Relaxed structures: Fm-3m Cu(100) on Pm-3m YZn(100)

2 cells of Cu(100) on 1 of YZn(100), with [010] along [010]; the film is strained by −0.5% and −0.5% in the plane and +0.7% along its normal. The learned potential PET-MAD placed the film on the substrate, for up to three pairs of terminations. DFT then relaxed up to 6 Å on each side of the interface, with the rest of the substrate held and the rest of the film rigid, and the same atoms of each slab alone.

The interface (14 Cu, 4 Y and 4 Zn atoms), relaxed in r2SCAN+rVV10:
22
Lattice="3.5529 0 0 0 3.5529 0 0 0 38.4" pbc="T T F"
Y 3.55 3.548 7.122
Zn 1.775 1.776 8.753
Y 3.552 0 10.595
Zn 1.776 1.776 12.352
Y 0 0 14.129
Zn 1.778 1.775 15.909
Y 3.552 3.552 17.658
Zn 1.775 1.774 19.035
Cu 3.549 1.772 20.677
Cu 1.77 3.549 20.678
Cu 1.775 1.773 22.465
Cu 3.551 3.549 22.468
Cu 3.552 1.772 24.235
Cu 1.777 3.55 24.235
Cu 1.777 1.772 25.996
Cu 0.001 3.549 25.996
Cu 0.001 1.773 27.762
Cu 1.777 3.55 27.762
Cu 1.775 1.771 29.549
Cu 3.551 3.548 29.549
Cu 3.551 1.771 31.278
Cu 1.774 3.547 31.278

The slab of Pm-3m YZn(100) alone (4 Y and 4 Zn atoms), relaxed in r2SCAN+rVV10:
8
Lattice="3.5529 0 0 0 3.5529 0 0 0 25.6" pbc="T T F"
Y 3.55 3.548 6.712
Zn 1.775 1.776 8.343
Y 3.552 0 10.185
Zn 1.776 1.776 11.943
Y 0 0 13.719
Zn 1.776 1.776 15.493
Y 0 3.553 17.3
Zn 1.776 1.776 18.998

The strained slab of Fm-3m Cu(100) alone (14 Cu atoms), relaxed in r2SCAN+rVV10:
14
Lattice="3.5529 0 0 0 3.5529 0 0 0 24" pbc="T T F"
Cu 0 1.773 6.717
Cu 1.777 3.549 6.717
Cu 1.776 1.772 8.45
Cu 0.001 3.55 8.449
Cu 3.551 1.773 10.236
Cu 1.774 3.549 10.236
Cu 1.777 1.772 12.001
Cu 0.001 3.549 12.001
Cu 0.001 1.773 13.767
Cu 1.777 3.55 13.767
Cu 1.775 1.771 15.554
Cu 3.551 3.548 15.554
Cu 3.551 1.771 17.283
Cu 1.774 3.547 17.283

The interface (14 Cu, 4 Y and 4 Zn atoms), relaxed in r2SCAN+rVV10:
22
Lattice="3.5529 0 0 0 3.5529 0 0 0 38.4" pbc="T T F"
Zn 1.777 1.773 6.619
Y 3.551 3.548 8.221
Zn 1.779 1.778 10.013
Y 0 0 11.777
Zn 1.776 1.776 13.553
Y 0.001 0 15.279
Zn 1.778 1.775 17.005
Y 0.003 3.551 18.81
Cu 1.78 0.006 21.168
Cu 0.003 1.781 21.168
Cu 0.004 0.005 22.955
Cu 1.78 1.782 22.964
Cu 1.78 0.005 24.742
Cu 0.004 1.781 24.742
Cu 0.004 0.005 26.52
Cu 1.78 1.781 26.52
Cu 1.78 0.006 28.285
Cu 0.004 1.782 28.285
Cu 0.001 0.004 30.073
Cu 1.778 1.781 30.073
Cu 1.777 0.004 31.802
Cu 0.001 1.78 31.802

The slab of Pm-3m YZn(100) alone (4 Y and 4 Zn atoms), relaxed in r2SCAN+rVV10:
8
Lattice="3.5529 0 0 0 3.5529 0 0 0 25.6" pbc="T T F"
Zn 1.777 1.773 6.716
Y 3.551 3.548 8.319
Zn 1.779 1.778 10.11
Y 0 0 11.874
Zn 1.776 1.776 13.65
Y 0 0 15.401
Zn 1.777 1.776 17.21
Y 0 0 18.834
